Relaxed structures: Fm-3m RbF(100) on Cmc21 SrBi2Ta2O9(100)

2 cells of RbF(100) on 1 of SrBi2Ta2O9(100), with [010] along [001]; the film is strained by −1.0% and −1.2% in the plane and +0.7% along its normal. The learned potential PET-MAD placed the film on the substrate, for up to three pairs of terminations. DFT then relaxed up to 6 Å on each side of the interface, with the rest of the substrate held and the rest of the film rigid, and the same atoms of each slab alone.

The interface (8 Bi, 14 F, 36 O, 14 Rb, 4 Sr and 8 Ta atoms), relaxed in r2SCAN+rVV10:
84
Lattice="5.518 0 0 0 5.5331 0 0 0 57.6" pbc="T T F"
O 1.393 0.342 6.742
O 4.155 5.213 6.742
Bi 2.537 4.596 7.84
Bi 5.297 0.95 7.852
O 2.872 0.779 9.153
O 0.115 4.758 9.153
O 4.294 2.709 10.892
O 1.533 2.82 10.898
Ta 2.834 1.353 10.954
Ta 0.074 4.178 10.953
O 1.445 0.042 11.412
O 4.205 5.49 11.413
Sr 0.034 1.392 13.03
O 2.891 1.611 13.03
O 0.132 3.922 13.03
Sr 2.792 4.141 13.03
O 1.41 0.084 14.743
O 4.169 5.449 14.743
Ta 2.833 1.373 15.131
O 4.364 2.648 15.131
O 1.605 2.885 15.131
Ta 0.073 4.16 15.131
O 2.911 1.032 16.98
O 0.152 4.501 16.98
Bi 5.305 1.216 17.974
Bi 2.546 4.317 17.974
O 4.055 2.712 19.186
O 1.296 2.821 19.186
O 1.296 0.055 19.251
O 4.055 5.478 19.251
Bi 2.546 1.55 20.463
Bi 5.305 3.983 20.463
O 0.152 1.734 21.457
O 2.911 3.799 21.457
O 1.605 0.118 23.306
Ta 0.073 1.393 23.305
Ta 2.833 4.14 23.305
O 4.364 5.415 23.306
O 4.169 2.682 23.694
O 1.41 2.851 23.694
O 0.132 1.156 25.407
Sr 2.792 1.375 25.407
Sr 0.034 4.158 25.407
O 2.891 4.378 25.407
O 4.206 2.723 27.053
O 1.431 2.812 27.055
O 1.529 0.052 27.529
Ta 0.084 1.398 27.48
Ta 2.842 4.119 27.5
O 4.299 5.479 27.53
O 0.093 1.906 29.33
O 2.851 3.621 29.296
Bi 0.109 3.831 30.281
Bi 2.868 1.886 30.836
O 1.442 3.096 31.664
O 4.28 3.114 31.661
F 2.87 1.188 33.013
Rb 0.104 1.675 33.773
Rb 2.864 4.183 33.873
F 0.107 4.5 34.226
F 0.08 1.575 36.744
Rb 2.839 1.482 36.773
F 2.843 4.242 36.785
Rb 0.083 4.329 36.822
Rb 0.085 1.525 39.587
F 2.844 1.525 39.587
F 0.085 4.292 39.587
Rb 2.844 4.292 39.587
F 0.085 1.525 42.401
Rb 2.844 1.525 42.401
Rb 0.085 4.292 42.401
F 2.844 4.292 42.401
Rb 0.085 1.525 45.215
F 2.844 1.525 45.215
F 0.085 4.292 45.215
Rb 2.844 4.292 45.215
Rb 2.852 1.533 48.024
Rb 0.093 4.299 48.024
F 0.087 1.531 48.057
F 2.846 4.297 48.057
Rb 0.083 1.526 50.849
F 2.841 1.525 50.791
F 0.082 4.291 50.791
Rb 2.842 4.292 50.849

The strained slab of Fm-3m RbF(100) alone (14 F and 14 Rb atoms), relaxed in r2SCAN+rVV10:
28
Lattice="5.518 0 0 0 5.5331 0 0 0 30.24" pbc="T T F"
Rb 0.08 1.524 6.671
F 2.838 1.523 6.729
F 0.079 4.29 6.729
Rb 2.839 4.29 6.671
F 0.079 1.524 9.469
Rb 2.84 1.524 9.499
Rb 0.081 4.29 9.499
F 2.838 4.291 9.469
Rb 0.082 1.523 12.307
F 2.841 1.523 12.307
F 0.082 4.29 12.307
Rb 2.841 4.29 12.307
F 0.082 1.523 15.121
Rb 2.841 1.523 15.121
Rb 0.082 4.29 15.121
F 2.841 4.29 15.121
Rb 0.082 1.523 17.935
F 2.841 1.523 17.935
F 0.082 4.29 17.935
Rb 2.841 4.29 17.935
Rb 2.849 1.53 20.744
Rb 0.089 4.297 20.744
F 0.084 1.528 20.777
F 2.843 4.295 20.777
F 2.838 1.523 23.511
F 0.079 4.289 23.511
Rb 0.08 1.524 23.569
Rb 2.839 4.29 23.569
